Relaxed structures: amorphous Ba13Te87 oxide

A learned potential made each cell by melting and quenching, and DFT then relaxed it at 0 K.

A cell of the glass, with its volume free (Ba5O65Te30), relaxed in r2SCAN+rVV10:
100
Lattice="11.7911 0 0 0 11.7911 0 0 0 11.7911" pbc="T T T"
O 5.559 7.689 0.034
O 8.638 6.932 0.244
Te 4.358 5.9 0.306
O 4.125 3.829 0.437
O 10.395 4.427 0.409
O 6.122 1.895 0.458
O 2.544 10.594 0.842
O 11.565 6.768 1.145
Te 8.384 4.026 1.171
O 9.776 9.314 1.167
O 7.221 10.575 1.156
Ba 2.638 1.633 1.341
Te 0.787 8.42 1.32
Te 4.245 10.07 1.339
O 2.449 7.539 1.532
O 4.698 0.014 1.965
Te 9.195 7.359 1.955
Te 9.377 10.96 2.007
O 9.33 2.722 2.118
O 4.571 6.073 2.259
Te 6.106 1.875 2.382
O 6.801 3.684 2.373
O 8.809 5.408 2.429
O 7.475 7.846 2.662
O 11.213 11.05 2.65
Ba 11.468 4.388 2.871
O 4.474 2.457 2.991
O 0.651 1.901 3.175
O 3.7 9.808 3.315
O 2.121 5.073 3.351
Te 3.129 6.611 3.471
O 0.683 8.214 3.494
O 8.678 10.194 3.593
Te 6.83 9.186 3.942
Te 0.125 0.443 4.193
O 2.678 0.48 4.256
O 10.017 0.947 4.317
Te 4.252 11.304 4.385
Te 8.796 2.436 4.505
O 5.702 7.666 4.52
Te 6.172 5.715 4.567
Te 10.966 8.172 4.641
O 4.294 5.514 4.794
O 9.898 3.807 4.981
O 11.49 6.304 4.989
Ba 2.962 3.026 5.07
O 6.174 3.618 5.233
O 8.771 6.749 5.267
O 7.454 9.311 5.703
O 0.42 1.675 5.938
O 4.073 10.309 5.981
O 11.597 9.073 6.117
O 8.324 1.895 6.321
O 6.495 5.926 6.49
O 5.269 1.477 6.748
Te 0.193 5.522 6.707
O 1.746 6.527 6.749
Te 2.219 9.378 6.752
Te 8.509 6.047 6.93
Te 7.841 0.06 6.99
O 1.837 11.2 7.027
Te 5.94 3.184 7.073
O 9.512 11.142 7.193
O 4.177 3.876 7.25
Te 6.177 8.552 7.479
Te 0.096 0.753 7.568
O 10.66 6.533 7.627
O 8.029 7.709 7.849
O 10.494 2.133 7.981
O 3.565 9.135 8.141
O 6.638 10.202 8.25
Te 3.428 5.677 8.328
O 1.446 1.841 8.416
O 1.875 4.542 8.419
O 1.134 8.856 8.438
Ba 4.049 0.004 8.62
Ba 10.29 9.117 8.639
O 7.826 0.994 8.716
O 8.467 3.797 9.082
O 5.675 7.682 9.162
Te 9.277 2.222 9.443
O 2.473 6.795 9.677
O 11.528 3.835 9.788
O 4.28 4.84 9.825
Te 1.519 3.146 9.933
Te 2.375 8.721 9.917
O 1.747 11.022 9.92
O 10.747 11.436 9.935
O 3.97 1.853 10.432
O 7.679 9.043 10.603
Te 6.949 7.196 10.651
Te 5.254 3.134 10.832
O 0.748 8.428 11.032
Te 11.485 5.479 11.114
O 5.155 10.668 11.061
Te 7.019 10.786 11.103
Te 0.386 11.456 11.121
O 0.708 1.558 11.174
O 1.283 4.703 11.706
O 6.123 5.277 11.722

A cell of the glass, with its volume free (Ba5O65Te30), relaxed in r2SCAN+rVV10:
100
Lattice="11.7726 0 0 0 11.7726 0 0 0 11.7726" pbc="T T T"
O 10.722 10.662 0.133
Te 10.511 7.165 0.235
Te 5.023 7.642 0.174
O 1.39 7.858 0.3
O 6.735 11.546 0.402
O 7.367 2.445 0.486
O 9.201 5.798 0.589
O 6.404 6.46 0.617
O 4.833 1.327 1.331
Te 5.128 4.567 1.311
O 0.327 1.005 1.549
O 8.848 0.672 1.632
O 3.978 6.045 1.563
Te 6.936 1.061 1.833
O 3.368 3.633 1.912
O 5.245 8.629 1.864
O 2.284 9.989 1.871
Te 1.979 8.121 2.049
Te 3.29 1.777 2.291
Te 7.208 9.263 2.259
O 9.704 3.939 2.648
Te 8.506 5.429 2.6
O 0.321 5.678 2.579
O 6.358 10.801 2.944
O 5.836 4.521 3.03
O 0.305 8.376 2.964
O 9.648 6.832 3.067
Te 11.641 3.593 3.245
Ba 11.035 11.173 3.273
O 7.036 7.9 3.594
O 8.73 9.772 3.603
Te 3.382 10.621 3.553
O 4.186 1.692 3.965
Te 11.538 6.698 4.113
Ba 4.771 6.786 4.247
O 3.244 8.888 4.193
O 10.835 2.07 4.261
O 1.819 11.293 4.272
O 1.63 3.291 4.44
O 8.151 5.118 4.645
O 11.264 4.69 4.783
O 1.659 6.523 4.777
Te 9.056 2.216 5.091
Te 8.335 8.585 5.141
Te 4.833 3.391 5.199
O 9.037 0.335 5.348
Te 6.272 11.545 5.348
O 4.472 10.98 5.508
O 6.738 9.624 5.565
O 6.016 2.165 5.922
Te 1.582 4.13 6.131
O 5.726 4.894 6.133
O 6.973 7.161 6.33
Te 1.87 8.028 6.259
Te 7.703 5.408 6.463
O 3.296 3.281 6.555
O 9.614 6.517 6.611
O 3.492 7.191 6.589
Ba 2.146 0.224 6.743
O 9.205 9.627 6.693
O 11.446 11.254 6.687
O 9.461 2.735 6.789
O 0.671 2.648 7.009
O 6.576 11.528 7.257
O 0.62 7.077 7.408
Te 9.761 11.31 7.376
Ba 5.336 8.893 7.895
O 2.44 9.254 7.886
O 4.326 1.139 7.986
O 11.086 4.82 7.995
Te 10.533 6.635 8.243
Te 6.015 1.024 8.717
Te 11.383 3.038 8.656
O 8.629 5.907 9.044
O 6.31 4.304 9.07
Te 4.587 5.408 9.084
O 10.309 10.352 9.14
O 1.991 0.632 9.333
O 1.143 3.601 9.524
O 2.737 6.906 9.645
O 5.598 6.881 9.627
O 5.976 11.015 9.577
Te 2.049 8.639 9.7
Te 3.088 2.035 9.821
O 8.899 3.372 10.154
O 3.628 9.509 10.225
Te 7.738 4.881 10.322
O 8.84 0.693 10.522
O 4.794 1.212 10.47
O 11.369 1.564 10.713
O 4.092 4.736 10.742
O 11.288 6.143 10.661
Te 9.289 10.362 10.758
O 9.489 8.274 10.862
O 6.104 9.157 11.228
Te 5.102 10.884 11.307
Te 0.757 0.415 11.618
O 2.314 1.866 11.629
Ba 1.696 5.078 11.676
Te 9.288 2.013 11.768

A cell of the glass, with its volume free (Ba4O64Te30), relaxed in r2SCAN+rVV10:
98
Lattice="11.7602 0 0 0 11.7602 0 0 0 11.7602" pbc="T T T"
O 1.905 4.402 0.158
Ba 2.048 10.478 0.19
O 6.578 4.069 0.283
O 4.236 0.445 0.377
Te 10.421 7.472 0.585
Te 5.443 8.545 0.574
O 5.547 6.528 0.829
O 9.145 6.199 0.888
O 3.906 2.976 1.168
O 0.165 6.291 1.475
O 3.961 8.946 1.55
Te 5.134 1.473 1.64
O 8.65 3.385 1.748
O 1.489 0.81 1.789
O 8.733 10.409 1.864
O 10.583 1.554 1.959
Te 0.326 4.501 1.976
O 6.678 8.497 2.108
O 5.976 11.2 2.541
O 0.603 9.929 2.571
Ba 7.267 5.604 2.667
Te 8.809 1.811 2.801
Te 0.244 0.749 3.142
O 1.843 4.862 3.084
Te 7.313 10.045 3.089
O 4.13 1.284 3.249
O 10.815 4.917 3.434
Te 11.073 8.976 3.528
Te 3.373 11.173 3.659
O 0.647 2.578 3.77
O 6.974 2.717 3.796
Te 2.629 7.668 3.791
O 4.511 6.872 3.915
O 9.677 2.483 4.351
O 8.336 7.747 4.39
O 10.293 10.329 4.501
O 1.928 0.168 4.566
Te 2.255 3.488 4.587
O 3.276 9.258 4.572
O 0.625 8.239 4.757
O 7.571 0.307 4.944
O 8.655 4.928 4.93
Te 10.444 4.192 5.138
O 4.464 11.397 5.247
Te 6.418 1.723 5.309
O 6.479 5.93 5.341
O 2.573 6.761 5.453
O 4.171 4.477 5.596
O 1.091 4.308 5.747
O 10.539 6.342 5.665
Te 4.573 6.278 5.763
Te 8.275 6.626 5.845
Te 5.398 9.979 6.285
O 2.705 2.074 6.467
Ba 9.007 10.639 6.629
O 7.655 2.493 6.676
Te 0.074 7.273 6.747
O 10.825 8.754 7.102
Te 2.123 0.269 7.196
O 0.36 0.93 7.304
O 6.142 11.333 7.278
O 3.886 9.651 7.422
O 6.862 8.684 7.484
O 5.273 2.505 7.898
Te 6.995 3.821 7.943
O 8.866 4.562 7.899
Te 3.434 3.009 8.141
O 11.155 5.961 8.251
Te 11.441 2.801 8.596
O 3.164 1.118 8.652
O 8.939 7.477 8.683
O 2.069 7.971 8.893
Te 3.987 8.271 8.924
O 1.44 11.031 9.052
O 1.423 3.063 9.177
Te 11.336 11.153 9.205
Te 7.492 8.471 9.292
O 8.298 10.216 9.335
Te 9.709 5.633 9.437
O 7.357 2.819 9.498
Ba 5.672 0.433 9.769
O 11.051 1.285 9.762
O 6.197 5.752 9.8
O 10.77 3.949 9.977
O 4.136 9.638 10.147
O 3.89 3.01 10.22
Te 1.652 6.687 10.439
O 3.654 6.785 10.513
O 11.008 6.857 10.635
O 11.272 10.517 10.923
Te 5.119 5.232 11.205
O 8.821 8.662 11.414
Te 8.181 3.174 11.477
Te 2.555 2.676 11.572
O 6.745 10.452 11.604
Te 8.605 10.569 11.564
O 1.478 8.003 11.655
O 7.611 1.443 11.754

A cell of the glass, with its volume free (Ba5O65Te30), relaxed in r2SCAN+rVV10:
100
Lattice="11.8562 0 0 0 11.8562 0 0 0 11.8562" pbc="T T T"
Te 9.04 6.482 0.093
O 8.878 0.35 0.379
Te 4.717 10.792 0.388
Ba 4.437 6.644 0.547
Te 1.52 4.14 0.824
O 7.456 5.616 0.839
Te 8.16 10.367 0.766
O 5.366 2.236 0.936
Te 6.722 3.707 1.111
O 7.492 8.343 1.072
O 4.552 9.129 1.123
Te 0.71 10.928 1.285
O 2.51 11.296 1.499
O 10.08 9.74 1.648
O 0.15 0.677 2.143
O 5.463 4.666 2.175
O 0.654 5.493 2.227
O 2.732 4.081 2.275
O 5.667 11.462 2.543
Ba 3.47 1.54 2.77
O 0.606 9.799 2.82
Te 7.168 7.742 2.903
Te 10.737 8.42 2.851
O 9.847 2.635 3.063
O 9.022 7.297 3.052
O 3.064 6.829 3.167
Te 10.096 0.75 3.253
O 7.652 9.523 3.506
Te 3.324 8.798 3.551
O 7.319 3.965 3.796
Te 1.776 5.411 3.771
O 8.009 0.384 4.008
O 5.151 8.686 3.985
Te 9.917 4.444 4.144
Te 6.571 11.023 4.112
Te 5.662 4.786 4.257
O 4.848 3.091 4.435
O 10.387 9.272 4.471
O 0.626 6.84 4.629
O 11.659 4.116 4.73
O 10.944 0.771 4.875
O 2.172 2.685 4.914
O 7.105 6.965 5.026
O 2.741 8.981 5.275
O 4.026 0.723 5.509
O 10.015 5.987 5.586
Ba 0.625 10.501 5.616
Te 7.349 2.69 5.678
O 9.15 3.439 5.663
O 6.439 4.31 6.145
Te 3.495 2.469 6.156
Te 11.734 6.236 6.376
Te 6.066 7.812 6.383
O 7.173 9.355 6.406
Te 9.332 8.653 6.46
O 11.296 8.026 6.849
O 9.959 10.397 6.768
Ba 11.379 2.483 6.937
O 6.475 0.193 7.026
O 3.045 5.003 6.982
Te 4.737 11.133 7.009
O 1.964 1.56 7.229
O 7.575 2.535 7.604
O 2.444 10.618 7.713
O 6.908 7.03 7.84
O 0.1 0.03 7.97
O 9.334 0.811 8.06
O 4.148 0.566 8.327
O 10.494 5.082 8.27
O 5.201 9.822 8.447
O 9.201 8.462 8.491
Te 2.115 0.338 8.662
Te 7.433 0.822 8.693
O 1.253 4.039 8.829
Ba 7.789 4.854 8.817
Te 2.828 5.141 8.803
Te 10.309 11.112 8.759
O 0.928 6.716 8.867
O 8.131 10.826 9.019
O 3.959 3.594 9.33
Te 3.717 8.866 9.412
Te 7.678 8.853 9.615
O 10.945 2.869 9.756
Te 11.432 4.706 9.856
Te 0.41 8.158 9.967
O 4.923 7.746 10.211
O 8.309 2.176 10.269
O 10.758 0.364 10.405
O 8.073 7.008 10.412
O 3.712 10.421 10.571
Te 4.539 2.565 10.94
O 2.043 8.322 10.899
O 9.514 4.872 11.043
O 8.911 9.494 11.053
O 11.2 7.234 11.168
Te 9.854 1.796 11.272
O 5.735 4.154 11.277
O 6.47 10.547 11.422
O 2.287 5.411 11.619
O 2.859 2.664 11.812

A cell of the glass, with its volume free (Ba4O64Te30), relaxed in r2SCAN+rVV10:
98
Lattice="11.7489 0 0 0 11.7489 0 0 0 11.7489" pbc="T T T"
O 3.063 3.019 0.146
O 0.451 11.308 0.321
O 10.145 3.098 0.372
Te 9.455 7.695 0.433
O 5.697 5.16 0.631
Te 1.391 5.386 0.675
O 11.087 8.533 0.794
Te 0.767 1.341 0.884
O 8.224 9.112 0.871
O 5.86 11.745 1.115
O 4.769 7.652 1.221
Te 5.385 9.752 1.336
O 2.538 0.901 1.546
O 8.243 4.64 1.582
O 1.66 6.992 1.629
O 8.586 0.782 1.788
Te 3.856 2.447 1.794
Te 10.699 10.664 1.766
O 11.199 5.184 1.89
O 3.612 10.117 2.016
Te 9.954 3.8 2.068
O 11.481 0.524 2.536
Te 6.831 5.645 2.525
O 9.214 7.432 2.512
Te 6.936 0.752 2.568
O 0.416 9.721 2.74
O 2.786 3.507 2.831
Te 8.059 8.927 3.043
O 5.76 4.289 3.186
Te 0.319 7.796 3.187
O 9.542 10.049 3.354
O 6.906 10.866 3.505
Te 2.868 11.229 3.496
O 4.12 0.869 3.564
O 1.833 7.882 4.233
O 7.923 5.438 4.255
O 5.519 7.183 4.323
Ba 3.324 5.616 4.372
O 11.042 2.727 4.64
O 10.936 8.332 4.884
O 3.735 10.289 4.903
Te 7.474 3.675 5.039
O 8.04 8.372 5.078
O 11.294 5.567 5.238
Te 11.156 0.603 5.402
O 1.52 0.836 5.409
O 9.1 0.387 5.59
Te 6.512 7.517 5.835
Te 5.465 11 5.921
Te 10.248 7.035 5.998
O 1.521 3.6 6.125
O 6.1 4.481 6.075
O 6.785 1.751 6.197
Te 11.161 3.736 6.209
O 8.903 3.853 6.308
Te 2.628 2.054 6.399
O 5.55 9.108 6.378
O 2.862 6.369 6.799
Ba 2.19 9.035 6.816
O 11.611 10.921 6.817
O 11.015 1.71 6.974
Te 8.155 0.867 7.158
O 11.471 7.715 7.297
O 7.058 11.055 7.292
O 4.269 11.418 7.324
O 4.044 3.42 7.841
O 8.467 8.095 7.905
O 1.938 1.541 8.068
Te 5.869 3.655 8.088
O 0.633 5.511 8.353
Te 2.611 5.745 8.537
O 9.488 10.631 8.515
Te 11.333 11.245 8.679
O 5.739 5.382 8.83
Te 7.986 6.004 8.881
O 3.924 9.14 8.921
O 9.954 5.892 8.962
O 0.55 9.765 9.141
Te 11.617 7.107 9.204
O 1.872 7.477 9.162
Te 8.224 9.286 9.325
Te 4.664 10.74 9.412
O 1.878 3.816 9.625
Ba 10.952 3.457 9.702
O 8.554 1.935 9.839
Te 2.809 2.222 9.926
O 5.833 2.8 10.039
O 3.121 11.494 10.102
O 7.504 7.289 10.18
O 8.142 4.593 10.266
O 9.675 8.837 10.431
O 1.136 1.547 10.639
Te 7.494 2.896 10.983
O 0.231 5.901 11.046
Ba 2.034 9.227 11.333
O 4.869 9.695 11.3
O 3.056 6.025 11.382
Te 4.899 6.559 11.43
